Relaxed point defects in ThIrSi3 (I4mm)

Each is one defect in a periodic cell, named by the atoms that it adds and removes. Nearby atoms may have rearranged, and its site needn't be the most stable one. Unless it was free, the lattice is the bulk crystal's, which may come from another functional.

One interstitial H atom (HIr2Si6Th2), relaxed in r2SCAN with the lattice free:
11
Lattice="-4.2904 -4.2381 -0.0204 -8.5851 -8.4253 9.9052 10.732 14.7575 -14.8456" pbc="T T T"
H 4.296 8.199 -12.046
Ir 6.414 10.449 -11.475
Si 2.134 6.209 -9.109
Si 4.1 6.253 -7.603
Ir 0.011 4.112 -6.517
Th -2.11 2.041 -4.9
Si -1.964 -0.08 -2.647
Si -0.003 2.4 -2.496
Si -2.156 -2.122 0.76
Si -6.452 -4.288 2.302
Th -6.503 -6.381 5.005
